Relaxed structures: P63/m Nb3S4(10-10) on P63/m Nb3Se4(10-10)

1 cell of Nb3S4(10-10) on 1 of Nb3Se4(10-10), with [0001] along [0001]; the film is strained by +5.0% and +2.5% in the plane and −2.5% along its normal. The learned potential PET-MAD placed the film on the substrate, for up to three pairs of terminations. DFT then relaxed up to 6 Å on each side of the interface, with the rest of the substrate held and the rest of the film rigid, and the same atoms of each slab alone.

The interface (24 Nb, 16 S and 16 Se atoms), relaxed in r2SCAN+rVV10:
56
Lattice="3.4696 0 0 0 10.063 0 0 0 46.08" pbc="T T F"
Se 0.869 1.86 7.003
Se 2.605 4.972 7.326
Se 2.605 8.7 7.525
Nb 0.871 6.86 8.08
Nb 2.603 1.245 8.793
Nb 0.866 3.576 8.932
Nb 2.603 7.922 10.049
Se 0.869 9.981 10.375
Se 0.869 6.017 10.462
Se 2.602 2.945 10.749
Nb 2.602 0.666 12.351
Se 2.602 8.146 12.755
Se 0.867 1.917 13.801
Nb 0.867 9.397 14.206
Se 0.867 7.041 15.714
Se 2.602 0 16.183
Se 2.602 3.927 16.236
Nb 0.867 2.046 16.595
Nb 2.602 6.411 17.522
Nb 0.868 8.662 17.756
Nb 2.602 2.969 18.665
Se 0.867 1.098 19.04
Se 0.867 5.013 19.103
Se 2.602 8.05 19.562
Nb 2.602 5.693 21.07
Se 2.602 3.102 21.483
Se 0.868 7.072 22.379
Nb 0.867 4.347 22.983
Nb 2.602 6.398 24.304
S 2.602 3.865 24.834
S 0.868 7.456 25.726
Nb 0.867 5.003 26.187
S 0.868 2.744 27.579
S 2.602 5.715 28.002
S 2.602 9.526 28.025
Nb 0.867 7.761 28.301
Nb 2.602 2.02 29.174
Nb 0.868 4.351 29.469
Nb 2.601 8.676 30.364
S 0.868 0.648 30.61
S 0.866 6.888 30.586
S 2.603 3.618 31.055
Nb 2.601 1.338 32.428
S 2.6 8.973 32.936
S 0.867 2.447 33.795
Nb 0.866 0.019 34.306
S 0.87 7.878 35.785
S 2.605 4.635 35.975
S 2.6 0.825 36.12
Nb 0.87 2.843 36.311
Nb 2.604 7.182 37.402
Nb 0.869 9.563 37.561
Nb 2.602 3.947 38.253
S 0.868 2.221 38.721
S 0.869 5.777 38.788
S 2.601 8.885 39.139

The strained slab of P63/m Nb3S4(10-10) alone (12 Nb and 16 S atoms), relaxed in r2SCAN+rVV10:
28
Lattice="3.4696 0 0 0 10.063 0 0 0 28" pbc="T T F"
Nb 2.602 6.139 6.633
S 2.602 3.806 6.893
S 0.867 7.381 7.841
Nb 0.868 4.891 8.329
S 0.867 2.638 9.777
S 2.602 5.606 10.204
S 2.602 9.419 10.205
Nb 0.867 7.653 10.468
Nb 2.602 1.893 11.369
Nb 0.867 4.249 11.661
Nb 2.601 8.574 12.546
S 0.867 0.547 12.792
S 0.866 6.786 12.768
S 2.603 3.516 13.237
Nb 2.601 1.236 14.609
S 2.599 8.871 15.118
S 0.867 2.346 15.977
Nb 0.865 9.98 16.487
S 0.869 7.776 17.966
S 2.604 4.533 18.156
S 2.599 0.723 18.301
Nb 0.87 2.741 18.493
Nb 2.603 7.08 19.584
Nb 0.868 9.461 19.743
Nb 2.602 3.845 20.434
S 0.867 2.119 20.902
S 0.869 5.675 20.97
S 2.6 8.783 21.321

The interface (24 Nb, 16 S and 16 Se atoms), relaxed in r2SCAN+rVV10:
56
Lattice="3.4696 0 0 0 10.063 0 0 0 46.08" pbc="T T F"
Se 0.869 1.86 7.034
Se 2.605 4.972 7.357
Se 2.605 8.7 7.556
Nb 0.871 6.86 8.11
Nb 2.603 1.245 8.824
Nb 0.866 3.576 8.963
Nb 2.603 7.922 10.08
Se 0.869 9.981 10.406
Se 0.869 6.017 10.493
Se 2.602 2.945 10.78
Nb 2.602 0.666 12.381
Se 2.602 8.146 12.786
Se 0.867 1.917 13.832
Nb 0.867 9.397 14.236
Se 0.867 7.041 15.745
Se 2.602 0 16.214
Se 2.602 3.927 16.267
Nb 0.867 2.046 16.626
Nb 2.602 6.411 17.553
Nb 0.867 8.683 17.775
Nb 2.602 2.979 18.71
Se 0.867 1.106 19.073
Se 0.867 5.022 19.11
Se 2.602 8.067 19.576
Nb 2.602 5.702 21.063
Se 2.601 3.136 21.531
Se 0.867 6.987 22.448
Nb 0.867 4.404 22.981
S 0.866 2.155 24.427
S 2.601 5.126 24.812
S 2.601 8.932 24.884
Nb 0.866 7.16 25.151
Nb 2.601 1.421 26.009
Nb 0.866 3.793 26.272
Nb 2.601 8.085 27.207
S 0.866 0.08 27.456
S 0.866 6.307 27.466
S 2.601 3.062 27.854
Nb 2.601 0.795 29.256
S 2.6 8.43 29.764
S 0.867 1.904 30.623
Nb 0.866 9.539 31.134
S 0.87 7.252 32.501
S 2.603 0.167 32.947
S 2.602 3.989 32.973
Nb 0.867 2.206 33.2
Nb 2.605 6.54 34.096
Nb 0.87 8.844 34.383
Nb 2.602 3.125 35.267
S 0.866 1.346 35.509
S 0.866 5.162 35.534
S 2.604 8.12 35.982
Nb 2.603 5.873 37.375
S 2.602 3.382 37.851
S 0.867 6.931 38.829
Nb 0.867 4.615 39.064

The strained slab of P63/m Nb3S4(10-10) alone (12 Nb and 16 S atoms), relaxed in r2SCAN+rVV10:
28
Lattice="3.4696 0 0 0 10.063 0 0 0 28" pbc="T T F"
S 0.867 2.014 6.724
S 2.601 5.104 7.01
S 2.601 8.695 7.098
Nb 0.866 6.953 7.541
Nb 2.602 1.297 8.266
Nb 0.866 3.763 8.45
Nb 2.601 8.011 9.502
S 0.867 10.061 9.705
S 0.866 6.237 9.852
S 2.6 3.015 10.022
Nb 2.601 0.793 11.517
S 2.6 8.428 12.025
S 0.867 1.902 12.884
Nb 0.866 9.537 13.395
S 0.871 7.25 14.763
S 2.603 0.165 15.208
S 2.602 3.986 15.234
Nb 0.868 2.204 15.461
Nb 2.605 6.538 16.357
Nb 0.87 8.841 16.645
Nb 2.602 3.123 17.529
S 0.866 1.344 17.771
S 0.866 5.159 17.795
S 2.604 8.118 18.243
Nb 2.603 5.871 19.637
S 2.602 3.38 20.112
S 0.867 6.929 21.09
Nb 0.868 4.613 21.325

The interface (24 Nb, 16 S and 16 Se atoms), relaxed in r2SCAN+rVV10:
56
Lattice="3.4696 0 0 0 10.063 0 0 0 46.08" pbc="T T F"
Nb 2.604 5.599 7.081
Se 2.607 3.124 7.233
Se 0.867 7.002 8.361
Nb 0.873 4.362 8.768
Se 0.868 2.028 10.284
Se 2.605 5.046 10.762
Se 2.602 8.973 10.828
Nb 0.867 7.095 11.182
Nb 2.604 1.397 12.093
Nb 0.867 3.652 12.321
Nb 2.602 8.017 13.248
Se 0.867 6.136 13.607
Se 0.867 0 13.66
Se 2.602 3.022 14.129
Nb 2.602 0.666 15.637
Se 2.602 8.146 16.042
Se 0.867 1.917 17.088
Nb 0.867 9.397 17.492
Se 0.867 7.028 18.975
Se 2.602 3.896 19.522
Se 2.602 10.053 19.468
Nb 0.867 2.026 19.888
Nb 2.602 6.406 20.776
Nb 0.867 8.666 21.022
Nb 2.602 2.953 21.977
Se 0.867 1.08 22.337
Se 0.867 5.006 22.305
Se 2.602 8.045 22.825
Nb 2.602 5.654 24.25
S 2.602 3.214 24.639
S 0.867 6.714 25.617
Nb 0.867 4.261 26.068
S 0.867 1.982 27.469
S 2.601 4.95 27.89
S 2.601 8.781 27.907
Nb 0.866 7.012 28.16
Nb 2.602 1.248 29.058
Nb 0.867 3.601 29.341
Nb 2.6 7.927 30.238
S 0.865 6.139 30.46
S 0.867 9.963 30.484
S 2.602 2.869 30.929
Nb 2.6 0.589 32.302
S 2.599 8.224 32.81
S 0.866 1.698 33.669
Nb 0.865 9.333 34.18
S 0.869 7.129 35.659
S 2.604 3.886 35.849
S 2.599 0.076 35.994
Nb 0.869 2.094 36.185
Nb 2.603 6.433 37.276
Nb 0.868 8.814 37.435
Nb 2.601 3.198 38.127
S 0.867 1.472 38.595
S 0.869 5.028 38.662
S 2.6 8.136 39.014
